Relaxed surfaces of Cu7Be6 (I4/mmm)

Miller indices refer to the conventional cell with roughly a = 2.7 Å, c = 35.4 Å. A slab's termination, or an adsorbate's site, needn't be the most stable one. Unless it was free, the lattice is the bulk crystal's, which may come from another functional.

A (001) slab (6 Be and 7 Cu atoms), relaxed in r2SCAN:
13
Lattice="2.6643 0 0 0 2.6643 0 0 0 30.2299" pbc="T T F"
Cu 0 0 7.104
Be 1.332 1.332 8.386
Cu 0 0 9.78
Be 1.332 1.332 11.099
Cu 0 0 12.428
Be 1.332 1.332 13.789
Cu 0 0 15.115
Be 1.332 1.332 16.441
Cu 0 0 17.801
Be 1.332 1.332 19.13
Cu 0 0 20.449
Be 1.332 1.332 21.844
Cu 0 0 23.126

A (110) slab (36 Be and 42 Cu atoms), relaxed in r2SCAN:
78
Lattice="3.7679 0 0 -1.8839 17.7574 0 0 0 23.5596" pbc="T T F"
Cu 0 0 7.098
Be 1.884 1.344 7.122
Cu 0 2.694 7.1
Be 1.884 4.036 7.115
Cu 0 5.366 7.1
Be 1.884 6.682 7.123
Cu 0 8.02 7.128
Cu 1.884 9.737 7.128
Be 0 11.076 7.123
Cu 1.884 12.391 7.1
Be 0 13.721 7.115
Cu 1.884 15.064 7.1
Be 0 16.413 7.122
Be 0 1.348 8.917
Be 0 4.033 8.931
Be 0 6.702 8.94
Be 1.884 11.056 8.94
Be 1.884 13.725 8.931
Be 1.884 16.409 8.917
Cu 1.884 0 8.99
Cu 1.884 2.691 8.987
Cu 1.884 5.373 8.996
Cu 1.884 8.044 8.96
Cu 0 9.713 8.96
Cu 0 12.384 8.996
Cu 0 15.067 8.987
Cu 0 0 10.812
Cu 0 2.684 10.814
Cu 0 5.382 10.828
Be 1.884 6.726 10.845
Cu 0 8.044 10.83
Cu 1.884 9.714 10.83
Be 0 11.031 10.845
Cu 1.884 12.375 10.828
Cu 1.884 15.074 10.814
Be 1.884 1.344 10.866
Be 1.884 4.03 10.866
Be 0 13.728 10.866
Be 0 16.414 10.866
Cu 1.884 0 12.747
Be 0 1.344 12.694
Cu 1.884 2.684 12.746
Be 0 4.03 12.694
Cu 1.884 5.382 12.731
Be 0 6.726 12.714
Cu 1.884 8.044 12.73
Cu 0 9.714 12.73
Be 1.884 11.031 12.714
Cu 0 12.375 12.731
Be 1.884 13.728 12.694
Cu 0 15.074 12.746
Be 1.884 16.414 12.694
Cu 0 0 14.57
Be 1.884 1.348 14.642
Cu 0 2.691 14.573
Be 1.884 4.033 14.629
Cu 0 5.373 14.564
Be 1.884 6.702 14.62
Cu 0 8.044 14.6
Cu 1.884 9.713 14.6
Be 0 11.056 14.62
Cu 1.884 12.384 14.564
Be 0 13.725 14.629
Cu 1.884 15.067 14.573
Be 0 16.409 14.642
Be 0 1.344 16.438
Be 0 4.036 16.444
Be 0 6.682 16.437
Cu 1.884 8.02 16.432
Cu 0 9.737 16.432
Be 1.884 11.076 16.437
Be 1.884 13.721 16.444
Be 1.884 16.413 16.438
Cu 1.884 0 16.461
Cu 1.884 2.694 16.46
Cu 1.884 5.366 16.459
Cu 0 12.391 16.459
Cu 0 15.064 16.46

A (1 0 13) slab (36 Be and 42 Cu atoms), relaxed in r2SCAN:
78
Lattice="2.6643 0 0 -1.3321 24.8038 0 0 0 23.8875" pbc="T T F"
Cu 0 1.993 7.147
Be 1.332 3.869 7.131
Be 1.332 0.108 7.182
Cu 0 5.759 7.151
Cu 1.332 15.464 7.244
Be 0 17.357 7.246
Cu 1.332 19.249 7.203
Be 0 21.135 7.219
Cu 1.332 23.025 7.17
Cu 1.332 7.89 7.298
Be 0 9.78 7.316
Cu 1.332 11.675 7.271
Be 0 13.57 7.276
Be 1.332 2.029 8.981
Cu 0 3.912 8.997
Be 0 19.264 9.036
Be 0 23.052 8.994
Cu 0 0.144 9.067
Be 0 7.93 9.144
Be 0 11.697 9.102
Be 0 15.483 9.078
Cu 1.332 17.376 9.119
Cu 1.332 21.159 9.096
Cu 1.332 6.04 9.226
Cu 1.332 9.813 9.187
Cu 1.332 13.59 9.153
Be 1.332 0.163 10.936
Cu 0 2.043 10.878
Cu 1.332 19.289 10.933
Cu 1.332 23.077 10.896
Cu 1.332 7.935 11.031
Cu 1.332 11.725 11.001
Be 0 13.619 11.037
Cu 1.332 15.507 10.972
Be 0 17.397 11.003
Be 0 21.18 10.98
Cu 1.332 4.175 11.095
Be 0 6.053 11.107
Be 0 9.831 11.068
Cu 0 0.167 12.793
Be 0 19.315 12.819
Be 0 23.092 12.781
Be 0 7.966 12.908
Be 0 11.748 12.885
Cu 1.332 13.639 12.915
Be 0 15.527 12.851
Cu 1.332 17.421 12.887
Cu 1.332 21.211 12.857
Cu 1.332 2.299 13.009
Be 0 4.179 12.951
Cu 1.332 6.069 12.991
Cu 1.332 9.856 12.954
Cu 1.332 15.556 14.734
Cu 1.332 19.333 14.701
Be 0 21.216 14.744
Cu 1.332 23.106 14.661
Cu 1.332 4.198 14.821
Cu 1.332 7.987 14.791
Cu 1.332 11.77 14.769
Be 0 13.663 14.81
Be 0 17.449 14.785
Cu 1.332 0.43 14.89
Be 0 2.313 14.907
Be 0 6.094 14.894
Be 0 9.881 14.851
Be 0 11.789 16.641
Cu 1.332 13.682 16.644
Be 0 15.576 16.611
Cu 1.332 17.471 16.616
Be 0 19.366 16.571
Cu 1.332 21.256 16.589
Cu 1.332 2.349 16.74
Be 0 4.234 16.705
Cu 1.332 6.121 16.717
Be 0 8.011 16.668
Cu 1.332 9.897 16.685
Cu 0 23.387 16.737
Be 0 0.473 16.757

A (112) slab (36 Be and 42 Cu atoms), relaxed in r2SCAN:
78
Lattice="3.7679 0 0 0 17.857 0 0 0 25.2046" pbc="T T F"
Cu 0 9.589 7.232
Be 1.884 10.896 7.336
Cu 0 12.173 7.416
Be 1.884 13.454 7.54
Cu 0 14.787 7.682
Be 1.884 16.121 7.833
Cu 0 17.457 7.95
Be 1.884 0.931 8.111
Cu 0 2.273 8.229
Be 1.884 3.612 8.392
Cu 0 4.925 8.51
Be 1.884 6.243 8.657
Cu 0 7.536 8.715
Cu 1.884 9.17 8.871
Be 0 10.605 9.131
Cu 1.884 11.947 9.305
Be 0 13.261 9.379
Cu 1.884 14.586 9.556
Be 0 15.929 9.625
Cu 1.884 17.255 9.832
Be 0 0.748 9.899
Cu 1.884 2.079 10.104
Be 0 3.418 10.196
Cu 1.884 4.758 10.399
Be 0 6.095 10.468
Cu 1.884 7.398 10.655
Cu 0 9.033 10.785
Be 1.884 10.345 10.923
Cu 0 11.708 11.112
Be 1.884 13.055 11.298
Cu 0 14.402 11.372
Be 1.884 15.727 11.56
Cu 0 17.066 11.643
Be 1.884 0.536 11.83
Cu 0 1.876 11.916
Be 1.884 3.21 12.106
Cu 0 4.58 12.22
Be 1.884 5.907 12.401
Cu 0 7.207 12.521
Cu 1.884 8.861 12.683
Be 0 10.161 12.803
Cu 1.884 11.488 12.985
Be 0 12.858 13.099
Cu 1.884 14.193 13.288
Be 0 15.532 13.375
Be 0 0.341 13.644
Cu 1.884 16.859 13.562
Cu 1.884 1.667 13.832
Be 0 3.013 13.907
Cu 1.884 4.36 14.092
Be 0 5.723 14.281
Cu 1.884 7.036 14.42
Cu 0 8.67 14.55
Be 1.884 9.973 14.736
Cu 0 11.31 14.805
Be 1.884 12.65 15.009
Cu 0 13.989 15.101
Be 1.884 15.32 15.305
Cu 0 16.67 15.373
Be 1.884 0.139 15.58
Cu 0 1.483 15.649
Be 1.884 2.808 15.826
Cu 0 4.121 15.899
Be 1.884 5.463 16.073
Cu 0 6.898 16.333
Cu 1.884 8.533 16.489
Be 0 9.825 16.548
Cu 1.884 11.143 16.694
Be 0 12.456 16.812
Cu 1.884 13.795 16.976
Be 0 15.137 17.093
Cu 1.884 16.468 17.255
Be 0 17.804 17.372
Cu 1.884 1.281 17.523
Be 0 2.614 17.665
Cu 1.884 3.895 17.788
Be 0 5.172 17.869
Cu 1.884 6.479 17.973
